Relaxed structures from a DFT study of these cases:
- tricarbonyl(trimethylenemethane)ruthenium adsorbed on a full inhibitor layer of 2,2,6,6-tetramethyl-3,5-heptanedione (enol) (bound by Hthd + NH2* → C11H19O2* + NH3; 1.7 per nm²) on amorphous Si3N4 with 4.3 NH2 and 4.3 NH per nm²
- the reaction [C11H19O2]* + Ru(tmm)(CO)3 → [C11H19O2]Ru(tmm)(CO)2* + CO (Ru(tmm)(CO)3 = tricarbonyl(trimethylenemethane)ruthenium) at a full inhibitor layer of 2,2,6,6-tetramethyl-3,5-heptanedione (enol) (bound by Hthd + NH2* → C11H19O2* + NH3; 1.7 per nm²) on amorphous Si3N4 with 4.3 NH2 and 4.3 NH per nm²
- the reaction N-H* + Ru(tmm)(CO)3 → N-Ru(CO)3(tmm·H)* (Ru(tmm)(CO)3 = tricarbonyl(trimethylenemethane)ruthenium) at a full inhibitor layer of 2,2,6,6-tetramethyl-3,5-heptanedione (enol) (bound by Hthd + NH2* → C11H19O2* + NH3; 1.7 per nm²) on amorphous Si3N4 with 4.3 NH2 and 4.3 NH per nm²
- the reaction Ru(tmm)(CO)3 → Ru(tmm)(CO)2* + CO (Ru(tmm)(CO)3 = tricarbonyl(trimethylenemethane)ruthenium) at a full inhibitor layer of 2,2,6,6-tetramethyl-3,5-heptanedione (enol) (bound by Hthd + NH2* → C11H19O2* + NH3; 1.7 per nm²) on amorphous Si3N4 with 4.3 NH2 and 4.3 NH per nm²
- tricarbonyl(trimethylenemethane)ruthenium adsorbed on a full inhibitor layer of 2,2,6,6-tetramethyl-3,5-heptanedione (enol) (bound by Hthd + NH2* → C11H19O2* + NH3; 1.7 per nm²), less one molecule per cell, on amorphous Si3N4 with 4.3 NH2 and 4.3 NH per nm²
- the reaction N-H* + Ru(tmm)(CO)3 → N-Ru(CO)3(tmm·H)* (Ru(tmm)(CO)3 = tricarbonyl(trimethylenemethane)ruthenium) at a full inhibitor layer of 2,2,6,6-tetramethyl-3,5-heptanedione (enol) (bound by Hthd + NH2* → C11H19O2* + NH3; 1.7 per nm²), less one molecule per cell, on amorphous Si3N4 with 4.3 NH2 and 4.3 NH per nm²
- the reaction Ru(tmm)(CO)3 → Ru(tmm)(CO)2* + CO (Ru(tmm)(CO)3 = tricarbonyl(trimethylenemethane)ruthenium) at a full inhibitor layer of 2,2,6,6-tetramethyl-3,5-heptanedione (enol) (bound by Hthd + NH2* → C11H19O2* + NH3; 1.7 per nm²), less one molecule per cell, on amorphous Si3N4 with 4.3 NH2 and 4.3 NH per nm²
- the reaction [C11H19O2]* + Ru(tmm)(CO)3 → [C11H19O2]Ru(tmm)(CO)2* + CO (Ru(tmm)(CO)3 = tricarbonyl(trimethylenemethane)ruthenium) at a full inhibitor layer of 2,2,6,6-tetramethyl-3,5-heptanedione (enol) (bound by Hthd + NH2* → C11H19O2* + NH3; 1.7 per nm²), less one molecule per cell, on amorphous Si3N4 with 4.3 NH2 and 4.3 NH per nm²

They can include metastable forms and reference structures, such as a clean host or a free molecule. Learned potentials proposed many of the starting structures, and made any amorphous part.

A slab (C29H68N44O7RuSi31), relaxed in r2SCAN+rVV10 with the first 39 atoms held:
180
Lattice="10.7284 0 0 0.5929 10.8538 0 0 0 30" pbc="T T F"
H 2.188 4.547 6
H 5.754 2.33 6.18
H 10.494 4.261 6.169
H 3.997 7.335 6.398
H 6.981 8.052 6.418
H 3.483 2.948 6.589
H 6.258 10.457 6.727
H 5.228 4.859 6.786
Si 1.007 4.577 6.898
H 1.956 8.568 7.009
H 10.335 1.802 7.178
N 3.734 6.919 7.282
Si 5.192 1.868 7.478
N 3.711 2.662 7.536
N 8.811 6.255 7.483
H 2.967 10.382 7.474
N 5.474 0.144 7.553
H 8.732 0.884 7.606
H 11.187 8.916 7.608
N 0.959 6.191 7.706
Si 7.428 7.49 7.714
N 8.138 0.096 7.828
Si 4.791 5.75 7.882
Si 2.231 7.385 7.867
N 10.335 8.554 8.019
N 1.193 3.546 8.275
Si 10.277 6.88 8.401
N 3.258 10.443 8.433
Si 10.619 2.415 8.501
N 6.178 6.616 8.522
Si 6.697 0.455 8.707
N 6.376 2.136 8.839
Si 2.889 3.427 8.774
Si 9.291 9.658 8.783
Si 8.696 4.95 8.914
N 7.897 8.588 8.904
N 9.094 3.269 8.985
N 3.942 4.813 9.137
N 2.371 7.853 9.543
Si 2.251 0.795 9.611
N 0.528 1.131 9.562
Si 3.48 9.258 9.632
Si 7.499 3.03 9.842
N 9.786 5.987 9.782
N 7.271 4.744 9.884
N 3.065 2.265 10.003
N 4.984 8.637 9.978
Si 6.633 8.931 10.02
Si 6.421 6.202 10.218
N 9.644 10.493 10.323
N 7.102 10.533 10.351
Si 3.923 5.091 10.822
N 3.409 10.562 10.803
Si 10.525 0.246 10.905
Si 1.983 7.078 11.121
N 5.005 6.287 11.216
N 6.969 7.636 11.16
N 2.311 5.349 11.296
Si 10.034 5.744 11.428
N 7.799 2.462 11.46
Si 8.425 10.281 11.515
Si 3.655 2.453 11.623
N 4.642 3.791 11.605
Si 4.773 7.959 11.614
N 0.958 9.66 11.621
N 10.524 4.106 11.732
N 0.393 7.033 11.789
N 3.08 8.023 12.127
N 4.738 1.266 12.233
N 10.491 1.355 12.273
Si 9.448 2.785 12.259
Si 4.358 10.715 12.251
Si 1.418 4.251 12.361
N 8.662 5.946 12.438
N 8.966 8.808 12.385
Si 6.463 1.74 12.53
H 5.115 4.002 12.481
Si 10.652 8.551 12.477
N 2.218 2.71 12.592
Si 7.942 7.456 12.561
N 5.228 9.295 12.655
Si 2.153 9.361 12.841
N 7.264 0.265 12.881
H 6.167 9.512 12.971
Si 1.276 1.389 13.216
H 8.584 5.281 13.202
N 2.926 10.846 13.3
H 4.763 6.228 13.535
H 7.772 0.166 13.757
N 6.274 2.832 13.832
N 9.115 3.25 13.894
N 0.906 8.819 13.891
N 1.214 4.84 13.968
O 7.025 7.448 13.974
H 0.79 5.756 14.077
H 7.102 3.313 14.172
H 9.935 3.744 14.244
H 8.986 2.442 14.503
H 5.63 2.571 14.566
H 2.014 4.751 14.575
H 4.727 4.842 14.614
C 4.554 5.918 14.553
H 3.5 6.128 14.743
H 0.94 8.163 14.655
O 0.876 1.73 14.794
H 4.928 8.65 14.785
O 9.855 6.981 14.908
H 3.098 2.938 15.023
C 6.86 6.73 15.09
H 3.64 0.474 15.223
O 9.029 0.69 15.245
C 5.412 6.667 15.573
C 4.894 8.105 15.727
C 7.846 6.161 15.838
C 9.269 6.387 15.81
C 1.082 1.351 16.047
H 7.595 10.187 15.954
C 3.034 2.948 16.113
H 3.854 8.064 16.062
H 10.76 4.042 16.154
H 1.28 6.238 16.16
C 3.425 0.495 16.29
H 8.788 8.946 16.311
C 9.468 0.48 16.376
H 2.432 3.805 16.428
H 4.039 3.086 16.52
H 5.474 8.65 16.475
H 3.588 10.383 16.553
C 2.461 1.637 16.655
H 7.496 5.605 16.689
H 4.361 0.626 16.842
C 0.091 0.782 16.791
C 8.188 9.743 16.755
H 9.166 3.897 16.906
H 5.58 4.929 16.899
C 5.249 5.97 16.924
H 7.132 1.583 17
C 10.149 4.364 16.999
C 10.048 5.895 17.053
C 0.718 6.509 17.054
H 0.664 7.6 17.095
H 4.186 5.965 17.175
C 9.076 10.79 17.432
H 7.509 9.3 17.489
H 5.78 6.493 17.723
H 0.34 0.559 17.814
C 7.621 1.133 17.868
H 10.611 3.996 17.92
H 1.273 6.15 17.925
C 2.4 1.739 18.184
H 2.617 8.212 18.222
H 8.225 1.898 18.363
C 9.334 6.305 18.351
H 9.115 7.374 18.373
H 10.473 9.407 18.379
H 1.672 2.484 18.511
H 8.398 5.767 18.502
H 3.999 9.378 18.539
H 6.851 0.801 18.57
H 3.381 2.046 18.553
H 2.157 0.784 18.652
C 9.751 10.178 18.66
C 3.194 8.777 18.943
H 9.98 6.071 19.202
H 9.68 0.071 19.263
H 8.998 9.712 19.301
O 3.319 4.814 19.61
C 3.514 5.855 20.045
H 1.018 7.683 20.034
O 6.785 7.823 20.218
C 2.57 9.191 20.162
C 5.668 7.71 20.442
C 1.636 8.259 20.712
H 4.254 10.43 20.74
Ru 3.785 7.609 20.755
C 3.452 9.801 21.108
H 1.217 8.455 21.691
H 3.08 10.032 22.098
C 3.868 7.086 22.594
O 3.899 6.815 23.705

A slab (C29H68N44O7RuSi31), relaxed in r2SCAN+rVV10 with the first 39 atoms held:
180
Lattice="10.7284 0 0 0.5929 10.8538 0 0 0 30" pbc="T T F"
H 2.188 4.547 6
H 5.754 2.33 6.18
H 10.494 4.261 6.169
H 3.997 7.335 6.398
H 6.981 8.052 6.418
H 3.483 2.948 6.589
H 6.258 10.457 6.727
H 5.228 4.859 6.786
Si 1.007 4.577 6.898
H 1.956 8.568 7.009
H 10.335 1.802 7.178
N 3.734 6.919 7.282
Si 5.192 1.868 7.478
N 3.711 2.662 7.536
N 8.811 6.255 7.483
H 2.967 10.382 7.474
N 5.474 0.144 7.553
H 8.732 0.884 7.606
H 11.187 8.916 7.608
N 0.959 6.191 7.706
Si 7.428 7.49 7.714
N 8.138 0.096 7.828
Si 4.791 5.75 7.882
Si 2.231 7.385 7.867
N 10.335 8.554 8.019
N 1.193 3.546 8.275
Si 10.277 6.88 8.401
N 3.258 10.443 8.433
Si 10.619 2.415 8.501
N 6.178 6.616 8.522
Si 6.697 0.455 8.707
N 6.376 2.136 8.839
Si 2.889 3.427 8.774
Si 9.291 9.658 8.783
Si 8.696 4.95 8.914
N 7.897 8.588 8.904
N 9.094 3.269 8.985
N 3.942 4.813 9.137
N 2.371 7.853 9.543
Si 2.251 0.795 9.612
N 0.528 1.131 9.563
Si 3.48 9.259 9.632
Si 7.499 3.03 9.842
N 9.786 5.987 9.782
N 7.271 4.743 9.883
N 3.066 2.265 10.001
N 4.984 8.637 9.979
Si 6.633 8.931 10.02
Si 6.421 6.201 10.218
N 9.645 10.491 10.323
N 7.102 10.533 10.351
Si 3.923 5.09 10.822
N 3.408 10.562 10.804
Si 10.525 0.245 10.905
Si 1.983 7.078 11.121
N 5.006 6.286 11.217
N 6.968 7.636 11.161
N 2.31 5.348 11.295
Si 10.033 5.744 11.428
N 7.799 2.462 11.459
Si 8.425 10.279 11.515
Si 3.655 2.452 11.622
N 4.641 3.791 11.606
Si 4.774 7.959 11.615
N 0.958 9.66 11.624
N 10.523 4.106 11.729
N 0.393 7.032 11.791
N 3.081 8.022 12.128
N 4.739 1.266 12.231
N 10.489 1.354 12.274
Si 9.447 2.786 12.258
Si 4.359 10.715 12.252
Si 1.418 4.247 12.356
N 8.658 5.943 12.434
N 8.966 8.806 12.387
Si 6.464 1.738 12.527
H 5.115 4.001 12.48
Si 10.652 8.55 12.481
N 2.216 2.706 12.588
Si 7.941 7.454 12.563
N 5.229 9.295 12.657
Si 2.155 9.36 12.842
N 7.263 0.263 12.88
H 6.168 9.513 12.968
Si 1.275 1.386 13.216
H 8.585 5.28 13.201
N 2.929 10.846 13.304
H 4.776 6.215 13.534
H 7.775 0.169 13.755
N 6.277 2.831 13.829
N 9.116 3.257 13.892
N 0.908 8.818 13.893
N 1.217 4.829 13.967
O 7.015 7.441 13.971
H 0.796 5.746 14.079
H 7.104 3.315 14.166
H 9.939 3.748 14.243
H 8.982 2.451 14.503
H 5.634 2.571 14.563
H 2.022 4.738 14.566
H 4.74 4.833 14.618
C 4.56 5.908 14.552
H 3.503 6.111 14.733
H 0.943 8.162 14.657
O 0.872 1.722 14.795
H 4.941 8.653 14.789
O 9.843 6.983 14.882
H 3.165 2.781 14.955
C 6.855 6.74 15.099
O 9.027 0.698 15.226
H 3.478 0.216 15.352
C 5.404 6.667 15.576
C 4.872 8.1 15.724
C 9.269 6.409 15.805
C 7.844 6.192 15.856
H 7.602 10.17 15.901
C 3.097 2.857 16.041
H 3.816 8.054 16.009
C 1.062 1.362 16.054
H 1.276 6.248 16.101
H 10.76 4.053 16.179
H 2.54 3.763 16.296
H 8.811 8.961 16.309
C 3.34 0.397 16.416
C 9.441 0.509 16.369
H 4.105 2.965 16.45
H 5.416 8.642 16.502
C 2.444 1.623 16.668
H 7.502 5.655 16.723
C 8.181 9.75 16.725
C 0.057 0.821 16.8
H 4.315 0.56 16.885
H 7.074 1.588 16.904
H 9.155 3.941 16.91
H 5.585 4.931 16.902
C 5.24 5.967 16.927
H 3.487 10.356 16.852
C 10.143 4.397 17.01
C 10.064 5.93 17.041
C 0.742 6.522 17.01
H 0.713 7.614 17.067
H 4.174 5.947 17.169
H 7.493 9.304 17.446
C 9.029 10.827 17.409
H 5.763 6.494 17.73
H 0.29 0.625 17.833
C 7.541 1.161 17.795
H 10.585 4.038 17.944
H 1.31 6.154 17.867
C 2.367 1.854 18.182
H 3.276 8.161 18.224
H 8.114 1.945 18.298
C 9.376 6.374 18.342
H 9.133 7.437 18.329
H 1.671 2.656 18.434
H 10.407 9.474 18.429
H 6.753 0.827 18.477
H 3.358 2.133 18.546
H 8.456 5.822 18.538
H 2.073 0.956 18.727
C 9.678 10.252 18.669
H 2.223 9.56 18.777
C 2.728 8.636 19.029
H 10.052 6.192 19.182
H 9.586 0.17 19.259
H 8.911 9.803 19.304
H 3.537 6.174 19.652
O 6.625 8.2 19.782
C 2.187 7.821 20.07
C 5.593 8.399 20.238
C 2.986 6.691 20.428
Ru 3.853 8.69 20.966
H 1.099 9.469 20.965
C 1.618 8.54 21.167
C 4.009 10.587 21.159
O 3.497 0.868 21.278
H 2.698 6.097 21.287
H 1.293 7.99 22.041
C 4.288 8.264 22.78
O 4.526 7.981 23.862

A slab (C29H68N44O7RuSi31), relaxed in r2SCAN+rVV10 with the first 39 atoms held:
180
Lattice="10.7284 0 0 0.5929 10.8538 0 0 0 30" pbc="T T F"
H 2.188 4.547 6
H 5.754 2.33 6.18
H 10.494 4.261 6.169
H 3.997 7.335 6.398
H 6.981 8.052 6.418
H 3.483 2.948 6.589
H 6.258 10.457 6.727
H 5.228 4.859 6.786
Si 1.007 4.577 6.898
H 1.956 8.568 7.009
H 10.335 1.802 7.178
N 3.734 6.919 7.282
Si 5.192 1.868 7.478
N 3.711 2.662 7.536
N 8.811 6.255 7.483
H 2.967 10.382 7.474
N 5.474 0.144 7.553
H 8.732 0.884 7.606
H 11.187 8.916 7.608
N 0.959 6.191 7.706
Si 7.428 7.49 7.714
N 8.138 0.096 7.828
Si 4.791 5.75 7.882
Si 2.231 7.385 7.867
N 10.335 8.554 8.019
N 1.193 3.546 8.275
Si 10.277 6.88 8.401
N 3.258 10.443 8.433
Si 10.619 2.415 8.501
N 6.178 6.616 8.522
Si 6.697 0.455 8.707
N 6.376 2.136 8.839
Si 2.889 3.427 8.774
Si 9.291 9.658 8.783
Si 8.696 4.95 8.914
N 7.897 8.588 8.904
N 9.094 3.269 8.985
N 3.942 4.813 9.137
N 2.371 7.853 9.543
Si 2.251 0.795 9.611
N 0.528 1.131 9.562
Si 3.48 9.258 9.632
Si 7.499 3.03 9.843
N 9.786 5.987 9.782
N 7.271 4.744 9.884
N 3.065 2.265 10.003
N 4.985 8.636 9.978
Si 6.633 8.931 10.02
Si 6.42 6.201 10.218
N 9.644 10.494 10.323
N 7.102 10.533 10.351
Si 3.923 5.091 10.822
N 3.409 10.562 10.803
Si 10.525 0.247 10.905
Si 1.983 7.079 11.121
N 5.005 6.287 11.217
N 6.969 7.636 11.16
N 2.31 5.349 11.295
Si 10.033 5.745 11.429
N 7.798 2.463 11.461
Si 8.425 10.282 11.515
Si 3.655 2.454 11.623
N 4.642 3.792 11.605
Si 4.772 7.959 11.614
N 0.958 9.66 11.62
N 10.523 4.107 11.733
N 0.392 7.033 11.79
N 3.08 8.023 12.127
N 4.738 1.267 12.233
N 10.491 1.356 12.273
Si 9.447 2.785 12.26
Si 4.358 10.715 12.25
Si 1.418 4.252 12.361
N 8.662 5.947 12.439
N 8.966 8.809 12.384
Si 6.463 1.74 12.531
H 5.114 4.004 12.481
Si 10.652 8.552 12.478
N 2.218 2.711 12.592
Si 7.942 7.457 12.561
N 5.229 9.295 12.654
Si 2.154 9.362 12.84
N 7.264 0.265 12.881
H 6.166 9.512 12.972
Si 1.276 1.389 13.216
H 8.585 5.283 13.204
N 2.927 10.847 13.299
H 4.755 6.228 13.541
H 7.772 0.164 13.757
N 6.272 2.831 13.834
N 9.114 3.248 13.896
N 0.907 8.82 13.89
N 1.213 4.843 13.968
O 7.02 7.45 13.972
H 0.795 5.761 14.072
H 7.097 3.315 14.176
H 9.935 3.737 14.25
H 8.978 2.44 14.503
H 5.623 2.574 14.564
H 2.015 4.754 14.574
H 4.731 4.842 14.623
C 4.552 5.917 14.561
H 0.939 8.168 14.657
O 0.879 1.732 14.794
H 3.498 6.122 14.757
H 4.916 8.649 14.776
O 9.849 7.001 14.906
H 3.098 2.942 15.026
C 6.857 6.737 15.092
H 3.639 0.474 15.226
O 9.043 0.662 15.231
C 5.41 6.673 15.576
C 4.89 8.111 15.721
C 7.845 6.177 15.843
C 9.267 6.406 15.812
C 1.086 1.346 16.046
H 7.556 10.273 15.974
C 3.028 2.955 16.115
H 3.852 8.072 16.064
H 10.76 4.065 16.152
H 1.28 6.261 16.154
C 3.432 0.503 16.294
C 9.472 0.474 16.369
H 2.418 3.807 16.424
H 8.682 8.978 16.359
H 4.03 3.101 16.528
H 5.475 8.663 16.461
H 3.605 10.39 16.572
C 2.461 1.641 16.657
H 7.497 5.625 16.699
H 4.372 0.647 16.838
C 0.096 0.77 16.786
C 8.126 9.816 16.784
H 9.172 3.92 16.916
H 5.583 4.944 16.913
C 5.249 5.984 16.932
H 7.186 1.674 17.006
C 10.155 4.389 17.001
C 0.721 6.535 17.048
C 10.052 5.919 17.053
H 0.666 7.627 17.084
H 4.187 5.978 17.185
C 9.067 10.831 17.438
H 7.427 9.427 17.529
H 5.781 6.513 17.727
H 0.344 0.549 17.81
C 7.671 1.215 17.871
H 10.625 4.023 17.919
H 1.279 6.181 17.919
C 2.396 1.742 18.186
H 2.661 8.233 18.206
H 8.316 1.959 18.346
C 9.34 6.329 18.353
H 9.115 7.397 18.373
H 10.424 9.407 18.383
H 1.661 2.48 18.511
H 8.407 5.786 18.508
H 6.899 0.926 18.591
H 3.373 2.058 18.557
H 4.066 9.361 18.56
H 2.163 0.785 18.653
C 9.73 10.203 18.666
C 3.235 8.782 18.942
H 9.989 6.1 19.203
H 9.688 0.081 19.261
H 8.966 9.766 19.314
O 3.242 4.817 19.606
H 1.005 7.744 19.971
C 3.454 5.851 20.05
C 2.591 9.211 20.145
O 6.767 7.729 20.318
C 5.641 7.649 20.51
C 1.618 8.303 20.667
Ru 3.748 7.597 20.769
H 4.288 10.407 20.771
C 3.462 9.797 21.116
H 1.174 8.512 21.632
H 3.065 10.039 22.094
C 3.759 7.072 22.61
O 3.74 6.79 23.718

A slab (C22H62N44O4Si31), relaxed in r2SCAN+rVV10 with the first 39 atoms held:
163
Lattice="10.7284 0 0 0.5929 10.8538 0 0 0 27.5" pbc="T T F"
H 2.188 4.547 6
H 5.754 2.33 6.18
H 10.494 4.261 6.169
H 3.997 7.335 6.398
H 6.981 8.052 6.417
H 3.483 2.948 6.589
H 6.258 10.457 6.727
H 5.228 4.859 6.786
Si 1.007 4.577 6.898
H 1.956 8.568 7.009
H 10.335 1.802 7.178
N 3.734 6.919 7.282
Si 5.192 1.868 7.478
N 3.711 2.662 7.536
N 8.811 6.255 7.483
H 2.967 10.382 7.474
N 5.474 0.144 7.553
H 8.732 0.884 7.605
H 11.187 8.916 7.608
N 0.959 6.191 7.706
Si 7.428 7.49 7.714
N 8.138 0.096 7.828
Si 4.791 5.75 7.882
Si 2.231 7.385 7.867
N 10.335 8.554 8.019
N 1.193 3.546 8.275
Si 10.277 6.88 8.401
N 3.258 10.443 8.433
Si 10.619 2.415 8.501
N 6.178 6.616 8.522
Si 6.697 0.455 8.707
N 6.376 2.136 8.839
Si 2.889 3.427 8.774
Si 9.291 9.658 8.783
Si 8.696 4.95 8.914
N 7.897 8.588 8.904
N 9.094 3.269 8.985
N 3.942 4.813 9.137
N 2.371 7.853 9.543
Si 2.25 0.795 9.612
N 0.527 1.129 9.561
Si 3.479 9.259 9.634
Si 7.499 3.03 9.84
N 9.787 5.987 9.782
N 7.27 4.744 9.883
N 3.065 2.264 10.001
N 4.983 8.639 9.983
Si 6.633 8.93 10.02
Si 6.42 6.202 10.217
N 7.101 10.533 10.35
N 9.643 10.488 10.323
Si 3.923 5.091 10.822
N 3.406 10.563 10.809
Si 10.522 0.245 10.903
Si 1.983 7.079 11.123
N 5.005 6.288 11.214
N 6.969 7.635 11.16
N 2.312 5.35 11.299
Si 10.036 5.745 11.427
N 7.802 2.462 11.456
Si 8.422 10.277 11.515
Si 3.653 2.452 11.621
N 4.64 3.789 11.602
Si 4.772 7.96 11.618
N 0.958 9.663 11.624
N 10.527 4.108 11.731
N 0.393 7.035 11.792
N 3.08 8.024 12.129
N 4.738 1.268 12.233
N 10.486 1.356 12.268
Si 9.448 2.788 12.255
Si 4.359 10.715 12.258
Si 1.42 4.249 12.361
N 8.662 5.942 12.433
N 8.963 8.806 12.389
Si 6.465 1.74 12.522
H 5.121 3.995 12.474
Si 10.651 8.552 12.482
N 2.213 2.706 12.587
Si 7.941 7.45 12.561
N 5.225 9.291 12.666
Si 2.154 9.364 12.842
N 7.258 0.263 12.877
H 6.164 9.508 12.983
Si 1.27 1.388 13.211
H 8.587 5.277 13.198
N 2.931 10.849 13.315
H 4.825 6.144 13.487
H 7.774 0.179 13.751
N 6.289 2.843 13.815
N 9.118 3.263 13.888
N 0.906 8.826 13.893
N 1.221 4.83 13.976
O 7.01 7.417 13.968
H 7.119 3.333 14.137
H 0.799 5.747 14.085
H 9.945 3.743 14.244
H 8.97 2.459 14.497
C 4.557 5.851 14.497
H 5.653 2.597 14.558
H 2.039 4.759 14.562
H 4.67 4.767 14.566
H 3.51 6.119 14.641
H 0.937 8.181 14.666
O 0.834 1.716 14.789
H 3.516 1.891 14.807
H 4.89 8.55 14.822
O 9.844 7.01 14.886
C 6.861 6.671 15.07
O 8.968 0.716 15.2
C 5.413 6.56 15.546
H 2.9 3.3 15.681
H 3.707 10.417 15.727
C 3.33 2.305 15.798
C 7.861 6.129 15.816
C 9.276 6.406 15.794
C 4.882 7.986 15.754
H 7.563 10.129 15.862
C 1.029 1.26 16.016
H 3.853 7.928 16.118
H 10.84 4.096 16.214
H 1.292 6.314 16.154
C 9.382 0.495 16.339
H 4.287 2.409 16.317
H 8.754 8.941 16.374
H 5.477 8.522 16.496
C 2.425 1.405 16.636
C 3.056 0.007 16.719
H 7.006 1.592 16.74
H 7.528 5.549 16.659
C 8.115 9.753 16.724
C 10.745 0.717 16.752
H 5.616 4.771 16.793
H 9.214 3.946 16.887
C 5.26 5.802 16.866
C 10.186 4.426 17.023
C 10.064 5.957 17.046
C 0.723 6.597 17.04
H 4.068 0.086 17.127
H 4.196 5.763 17.113
H 0.655 7.688 17.059
C 8.349 0.011 17.377
H 7.401 9.349 17.447
H 3.066 10.2 17.364
C 7.44 1.216 17.669
H 5.776 6.298 17.691
H 0.274 0.434 17.76
H 1.281 6.272 17.921
C 2.343 2.012 18.046
H 1.901 3.009 18.018
H 10.6 4.078 17.973
H 7.996 2.027 18.148
H 6.629 0.918 18.34
C 9.334 6.383 18.331
H 9.08 7.443 18.318
H 3.354 2.099 18.451
H 8.416 5.816 18.493
H 10.259 9.547 18.514
H 1.763 1.398 18.736
C 9.549 10.36 18.685
H 9.468 0.301 19.232
H 9.987 6.2 19.188
H 8.756 9.978 19.333

A slab (C29H68N44O7RuSi31), relaxed in r2SCAN+rVV10 with the first 39 atoms held:
180
Lattice="10.7284 0 0 0.5929 10.8538 0 0 0 30" pbc="T T F"
H 2.188 4.547 6
H 5.754 2.33 6.18
H 10.494 4.261 6.169
H 3.997 7.335 6.398
H 6.981 8.052 6.418
H 3.483 2.948 6.589
H 6.258 10.457 6.727
H 5.228 4.859 6.786
Si 1.007 4.577 6.898
H 1.956 8.568 7.009
H 10.335 1.802 7.178
N 3.734 6.919 7.282
Si 5.192 1.868 7.478
N 3.711 2.662 7.536
N 8.811 6.255 7.483
H 2.967 10.382 7.474
N 5.474 0.144 7.553
H 8.732 0.884 7.606
H 11.187 8.916 7.608
N 0.959 6.191 7.706
Si 7.428 7.49 7.714
N 8.138 0.096 7.828
Si 4.791 5.75 7.882
Si 2.231 7.385 7.867
N 10.335 8.554 8.019
N 1.193 3.546 8.275
Si 10.277 6.88 8.401
N 3.258 10.443 8.433
Si 10.619 2.415 8.501
N 6.178 6.616 8.522
Si 6.697 0.455 8.707
N 6.376 2.136 8.839
Si 2.889 3.427 8.774
Si 9.291 9.658 8.783
Si 8.696 4.95 8.914
N 7.897 8.588 8.904
N 9.094 3.269 8.985
N 3.942 4.813 9.137
N 2.371 7.853 9.543
Si 2.249 0.794 9.615
N 0.526 1.138 9.575
Si 3.481 9.258 9.634
Si 7.503 3.03 9.836
N 9.788 5.98 9.781
N 7.271 4.743 9.884
N 3.057 2.267 10.006
N 4.987 8.637 9.975
Si 6.634 8.931 10.022
Si 6.422 6.201 10.219
N 7.103 10.535 10.346
N 9.646 10.5 10.324
Si 3.915 5.093 10.821
N 3.41 10.562 10.806
Si 10.525 0.252 10.915
Si 1.98 7.074 11.117
N 5.005 6.284 11.21
N 6.971 7.637 11.164
N 2.302 5.344 11.299
Si 10.027 5.745 11.43
N 7.807 2.455 11.451
Si 8.425 10.288 11.51
Si 3.634 2.455 11.63
N 4.619 3.792 11.606
Si 4.775 7.956 11.61
N 0.962 9.665 11.617
N 10.514 4.107 11.759
N 0.386 7.036 11.774
N 3.084 8.021 12.112
N 4.73 1.275 12.234
N 10.482 1.345 12.308
Si 9.444 2.779 12.271
Si 4.36 10.716 12.254
Si 1.413 4.251 12.379
N 8.656 5.953 12.44
N 8.967 8.825 12.392
Si 6.452 1.763 12.506
H 5.114 3.999 12.47
Si 10.657 8.55 12.47
N 2.196 2.701 12.606
Si 7.941 7.466 12.574
N 5.225 9.292 12.651
Si 2.166 9.357 12.828
N 7.258 0.293 12.862
H 6.154 9.486 13.001
H 8.629 5.323 13.237
Si 1.272 1.381 13.265
N 2.934 10.842 13.312
H 4.818 6.345 13.529
H 7.6 0.044 13.777
N 6.281 2.911 13.752
N 9.107 3.26 13.907
N 0.932 8.791 13.867
H 7.075 3.474 14.033
N 1.216 4.838 13.987
O 7.03 7.476 13.98
H 0.728 5.719 14.115
H 9.943 3.686 14.306
H 8.81 2.531 14.545
H 5.61 2.754 14.486
C 4.558 6.037 14.534
H 3.567 1.735 14.598
H 2.028 4.815 14.586
H 4.68 4.953 14.583
H 0.962 8.135 14.631
H 9.361 0.476 14.702
H 3.507 6.289 14.689
O 0.765 1.619 14.853
O 9.839 7.058 14.874
H 4.935 8.736 14.893
C 6.869 6.807 15.139
H 9.181 9.786 15.126
H 3.185 3.318 15.294
C 3.496 2.299 15.523
C 9.806 10.603 15.5
C 5.416 6.725 15.595
H 10.782 10.166 15.701
C 4.928 8.164 15.819
H 3.483 10.475 15.81
H 7.341 1.899 15.897
C 7.863 6.345 15.941
C 9.288 6.572 15.864
H 6.602 0.296 15.956
H 4.494 2.342 15.967
C 1.105 1.591 16.146
H 10.849 4.339 16.122
H 1.319 6.535 16.149
H 3.905 8.135 16.203
C 7.251 0.992 16.497
C 2.589 1.641 16.556
H 5.55 8.671 16.561
C 3.029 0.178 16.737
C 8.606 0.332 16.758
H 5.579 4.922 16.804
H 7.53 5.84 16.833
C 5.228 5.952 16.899
H 4.09 0.15 17.002
H 9.3 4.128 16.969
C 10.271 4.627 17.001
C 0.766 6.811 17.05
H 4.16 5.916 17.128
C 10.116 6.152 17.089
H 0.691 7.901 17.079
C 0.211 1.513 17.182
H 8.355 9.27 17.279
H 6.763 1.249 17.437
C 9.55 1.284 17.488
H 3.055 10.552 17.537
H 5.733 6.42 17.746
H 2.402 3.404 17.843
C 8.99 10.026 17.75
C 2.822 2.397 17.874
H 10.787 4.267 17.891
H 1.347 6.488 17.916
H 3.896 2.483 18.035
H 9.945 9.561 18.005
H 0.693 1.742 18.121
C 9.435 6.483 18.427
H 9.163 7.534 18.504
O 9.115 1.711 18.585
C 6.911 3.699 18.631
H 8.545 5.878 18.593
H 2.421 1.88 18.745
H 8.523 10.372 18.672
O 6.108 3.119 19.17
H 10.132 6.251 19.235
O 1.925 10.557 20.247
C 0.582 0.579 20.299
C 0.569 3.41 20.296
O 1.308 4.3 20.285
Ru 10.1 1.99 20.559
H 7.569 0.787 21.061
H 7.562 3.261 21.153
C 8.505 0.792 21.608
C 8.526 3.216 21.638
H 8.9 4.146 22.047
H 9.431 10.695 22.007
C 8.914 1.993 22.256
C 10.279 1.977 22.715
H 10.678 1.055 23.119
H 10.691 2.885 23.139
